Relaxed point defects in AlGa4N5 (Cmc21)

Each is one defect in a periodic cell, named by the atoms that it adds and removes. Nearby atoms may have rearranged, and its site needn't be the most stable one. Unless it was free, the lattice is the bulk crystal's, which may come from another functional.

Al in place of one N atom (Al9Ga32N39, charge +3, atomic moments summing to 0.6 μB), loosely relaxed in r2SCAN+rVV10:
80
Lattice="-7.9034 -2.7364 5.1376 7.9034 2.7364 5.1376 -7.9034 8.2091 0" pbc="T T T"
N -3.194 1.837 1.947
N -0.029 1.876 1.894
N -7.913 4.62 1.886
N -1.551 4.567 1.946
N -9.434 7.301 1.919
N -3.177 7.331 1.916
N -4.766 4.583 1.954
N -6.38 7.306 1.959
Ga -4.792 0.93 2.542
Al -7.915 6.386 2.53
Ga -11.056 6.465 2.539
Ga -1.589 0.928 2.554
Ga 1.527 0.942 2.585
Al -0.058 3.613 2.566
Ga -6.366 3.666 2.58
Ga -3.168 3.668 2.58
Ga -4.776 6.417 2.585
Ga -1.584 6.402 2.555
N -7.949 0.878 4.424
N -7.875 6.314 4.39
N 1.474 6.564 4.401
N -0.009 9.071 4.368
N -6.409 -1.745 4.519
N -4.765 0.932 4.478
N -1.569 0.92 4.516
N 1.5 0.937 4.537
N -0.04 3.619 4.457
N -9.481 3.691 4.535
N -6.409 3.663 4.546
N -3.205 3.665 4.523
N 3.113 3.701 4.503
N -11.11 6.395 4.475
N -4.764 6.415 4.535
N -1.584 6.401 4.493
N -3.19 9.169 4.507
Al -7.94 -0.853 5.143
Ga -4.774 -0.879 5.113
Ga -9.48 1.835 5.132
Ga -6.374 1.787 5.061
Ga -3.18 1.821 5.121
Al -0.045 1.837 5.129
Ga 3.096 1.854 5.136
Ga -11.104 4.58 5.104
Al -7.929 4.6 5.122
Ga -4.793 4.568 5.117
Ga -1.612 4.562 5.13
Ga 1.508 4.586 5.11
Ga -9.462 7.259 5.062
Ga -6.382 7.301 5.117
Ga -3.159 7.331 5.075
Ga -1.601 10.074 5.122
Ga 4.712 4.583 5.155
Ga -14.3 4.705 5.207
Al -0.13 7.291 5.184
Ga 3.178 7.278 5.185
N -6.408 1.695 7.026
N -0.054 1.85 7.024
N -3.067 7.376 7.019
N -4.763 -0.908 7.059
N -3.208 1.839 7.073
N 3.115 1.814 7.069
N -4.846 4.614 7.116
N -1.587 4.563 7.082
N 1.488 4.574 7.057
N -7.886 4.722 7.081
N -6.469 7.211 7.152
Al -8.35 6.633 7.405
Ga -6.373 3.445 7.53
Ga -4.588 6.524 7.529
Ga -4.765 0.9 7.706
Ga 1.515 0.933 7.717
Al -0.051 3.645 7.676
Ga -3.186 3.675 7.713
Ga -11.109 6.438 7.716
Ga -1.539 6.39 7.72
Ga -1.633 0.966 7.769
Al -6.489 5.58 8.509
N -4.909 6.371 9.529
N -3.184 3.677 9.647
N -1.566 0.969 9.703

Al in place of one N atom (Al9Ga32N39, charge +1, atomic moments summing to 0.7 μB), loosely relaxed in r2SCAN+rVV10:
80
Lattice="-7.9034 -2.7364 5.1376 7.9034 2.7364 5.1376 -7.9034 8.2091 0" pbc="T T T"
N -0.142 1.937 1.873
N -4.739 4.479 1.933
N -7.881 4.61 1.884
N -6.286 7.261 1.925
N -3.279 7.394 1.936
N -3.191 1.802 1.953
N -1.568 4.604 1.958
N -9.373 7.291 1.957
Ga -11.007 6.375 2.496
Ga -4.78 0.908 2.568
Ga -1.623 0.904 2.586
Ga -6.352 3.614 2.582
Ga -3.133 3.62 2.581
Al -0.032 3.689 2.565
Al -7.864 6.365 2.559
Ga -1.592 6.453 2.565
Ga 1.323 1.137 2.746
Ga -4.739 6.195 2.669
N -6.493 -1.841 4.387
N -0.017 3.607 4.449
N -7.866 6.314 4.442
N -10.972 6.382 4.411
N -0.017 9.031 4.44
N -7.91 0.866 4.47
N -4.744 0.877 4.522
N -1.541 0.931 4.525
N -12.633 3.647 4.507
N -6.36 3.633 4.537
N -3.165 3.639 4.518
N -9.407 3.653 4.517
N -1.543 6.403 4.506
N 1.527 6.392 4.521
N 1.479 0.936 4.642
N 3.14 3.659 4.579
N -4.729 6.361 4.551
N -3.13 9.139 4.629
Ga -4.784 -0.993 4.948
Ga -14.29 4.533 5
Ga -11 4.557 5.035
Al -7.936 -0.898 5.11
Ga -9.465 1.817 5.142
Al -7.88 4.556 5.129
Ga -1.574 4.558 5.135
Ga 1.539 4.555 5.146
Ga -9.428 7.292 5.119
Ga -6.338 7.267 5.145
Ga -3.133 7.288 5.141
Al -0.002 7.286 5.129
Ga 3.146 7.273 5.126
Ga -6.333 1.78 5.159
Ga -3.16 1.8 5.15
Ga 3.144 1.829 5.184
Al -0.058 1.875 5.171
Ga -4.754 4.514 5.174
Ga 4.744 4.558 5.151
Ga -1.513 10.049 5.17
Al -12.705 5.713 6.749
N -0.004 1.932 7.023
N -7.9 4.584 7.02
N -6.311 1.712 7.113
N -3.131 1.842 7.08
N 3.166 1.802 7.112
N -4.749 4.53 7.102
N 1.518 4.533 7.099
N -1.532 4.553 7.088
N -6.334 7.244 7.079
N -9.296 7.334 7.066
N -3.141 7.265 7.074
Ga 1.525 0.897 7.614
Ga -1.514 0.974 7.701
Ga -6.328 3.595 7.712
Ga -3.142 3.657 7.716
Al -0.008 3.658 7.72
Al -7.858 6.345 7.687
Ga -4.73 6.369 7.692
Ga -1.54 6.387 7.696
Ga -4.633 0.802 7.775
Ga -10.951 6.891 7.902
N -1.56 0.928 9.654
N -3.155 3.653 9.658

Al in place of one N atom (Al9Ga32N39, charge +5, atomic moments summing to 0.5 μB), loosely relaxed in r2SCAN+rVV10:
80
Lattice="-7.9034 -2.7364 5.1376 7.9034 2.7364 5.1376 -7.9034 8.2091 0" pbc="T T T"
N -0.017 1.86 1.941
N -1.535 4.539 1.939
N -7.914 4.567 1.879
N -4.773 4.55 1.934
N -6.356 7.281 1.941
N -3.163 1.838 2.005
N -9.413 7.27 2.013
N -3.182 7.272 1.972
Ga -4.768 0.986 2.54
Ga -3.162 3.721 2.527
Ga -10.992 6.337 2.535
Al -7.868 6.301 2.514
Ga -1.606 0.9 2.6
Ga -6.354 3.644 2.582
Al -0.04 3.635 2.605
Ga -4.764 6.353 2.586
Ga -1.552 6.353 2.584
Ga 1.358 0.793 2.671
Ga -3.076 8.96 2.748
Ga -4.913 -1.021 4.378
N -7.774 6.233 4.4
N -0.05 9.066 4.448
N -6.511 -1.884 4.472
N -7.894 0.839 4.491
N -6.349 3.602 4.538
N -0.039 3.584 4.487
N -12.656 3.669 4.526
N -9.459 3.673 4.535
N -3.17 3.808 4.473
N -4.729 6.395 4.519
N -1.542 6.421 4.526
N 1.517 6.391 4.526
N -1.631 0.867 4.62
N 1.495 0.921 4.576
N 3.13 3.641 4.614
N -3.196 9.129 4.614
N -4.651 0.853 4.655
N -11.058 6.489 4.66
Ga -3.15 2.085 5.005
Ga -9.217 7.16 4.984
Ga -9.471 1.817 5.132
Ga -14.273 4.509 5.125
Al -7.885 4.486 5.138
Ga -6.288 7.253 5.147
Al -0.012 7.297 5.131
Ga 3.126 7.286 5.137
Al -7.939 -0.896 5.179
Ga -6.354 1.786 5.183
Ga 3.109 1.81 5.217
Al -0.059 1.851 5.169
Ga -11.066 4.534 5.178
Ga -4.805 4.583 5.154
Ga -1.544 4.612 5.161
Ga 1.492 4.572 5.186
Ga 4.742 4.575 5.197
Ga -3.148 7.244 5.19
Ga -1.556 10.027 5.186
Al -3.219 -0.072 5.999
N -3.204 1.637 7.01
N -0.06 1.879 7.041
N -7.939 4.603 7.019
N -9.583 7.326 7.019
N -6.405 1.788 7.127
N -4.765 4.526 7.089
N -1.55 4.511 7.104
N 1.513 4.528 7.133
N -6.42 7.225 7.072
N -3.177 7.265 7.128
N 3.127 1.79 7.26
Ga 1.413 0.824 7.617
Al -0.015 3.636 7.743
Ga -6.381 3.674 7.726
Ga -3.166 3.696 7.725
Al -7.938 6.334 7.702
Ga -4.776 6.363 7.734
Ga -1.56 6.363 7.729
Ga -1.53 0.963 7.833
Ga -4.85 1.098 7.887
N -3.176 3.63 9.646
N -1.569 0.924 9.731

Al in place of one N atom (Al9Ga32N39, charge -1, atomic moments summing to 0.6 μB), loosely relaxed in r2SCAN+rVV10:
80
Lattice="-7.9034 -2.7364 5.1376 7.9034 2.7364 5.1376 -7.9034 8.2091 0" pbc="T T T"
N -3.191 1.842 1.94
N -0.146 1.861 1.872
N -7.91 4.603 1.896
N -1.526 4.502 1.961
N -4.749 4.558 1.958
N -6.4 7.235 1.957
N -3.068 7.194 1.951
N -9.409 7.296 1.959
Ga -11.034 6.364 2.449
Ga -4.793 0.935 2.459
Ga -1.649 0.909 2.591
Al 0.003 3.605 2.554
Ga -6.347 3.664 2.586
Ga -3.156 3.66 2.586
Al -7.918 6.347 2.577
Ga -1.497 6.325 2.574
Ga -4.733 6.42 2.557
Ga 1.299 0.857 2.703
N -6.456 -1.844 4.368
N -4.768 0.988 4.373
N -0.002 3.579 4.449
N -10.991 6.352 4.359
N -7.904 0.855 4.474
N -1.576 0.927 4.54
N -12.625 3.669 4.544
N -9.414 3.652 4.535
N -6.368 3.674 4.533
N -3.159 3.658 4.528
N -7.895 6.311 4.456
N -4.725 6.389 4.5
N -1.494 6.373 4.526
N 1.537 6.423 4.531
N 0.031 9.063 4.468
N 3.144 3.727 4.634
N -3.067 9.074 4.649
N 1.448 0.883 4.654
Ga -4.769 -0.928 4.815
Ga 3.154 1.801 5.029
Al -7.908 -0.919 5.115
Ga -6.335 1.813 5.132
Ga -3.204 1.803 5.14
Ga -1.553 4.539 5.147
Ga -14.229 4.595 5.139
Ga -11.024 4.588 5.148
Al -7.899 4.568 5.146
Ga -4.753 4.56 5.142
Ga -9.472 7.274 5.132
Al 0.007 7.316 5.148
Ga -9.453 1.818 5.155
Al -0.061 1.84 5.17
Ga 1.508 4.583 5.162
Ga 4.778 4.585 5.16
Ga -6.338 7.24 5.153
Ga -3.118 7.234 5.156
Ga 3.155 7.306 5.159
Ga -1.502 10.047 5.165
Al -4.704 -0.971 7.035
N 3.15 1.811 7.022
N -0.053 1.905 7.031
N -7.899 4.631 7.033
N -6.442 1.903 7.088
N -3.172 1.869 7.089
N -1.525 4.548 7.098
N -4.736 4.566 7.09
N 1.473 4.569 7.091
N -6.3 7.237 7.084
N -3.132 7.237 7.078
N -9.263 7.293 7.078
Ga 1.52 0.897 7.586
Ga -1.593 0.9 7.7
Al -0.016 3.636 7.726
Ga -6.351 3.711 7.716
Ga -3.137 3.69 7.714
Al -7.815 6.373 7.72
Ga -4.713 6.391 7.741
Ga -1.541 6.378 7.727
Ga -4.826 1.147 7.849
Ga -10.779 6.285 7.827
N -1.557 0.928 9.648
N -3.154 3.677 9.654
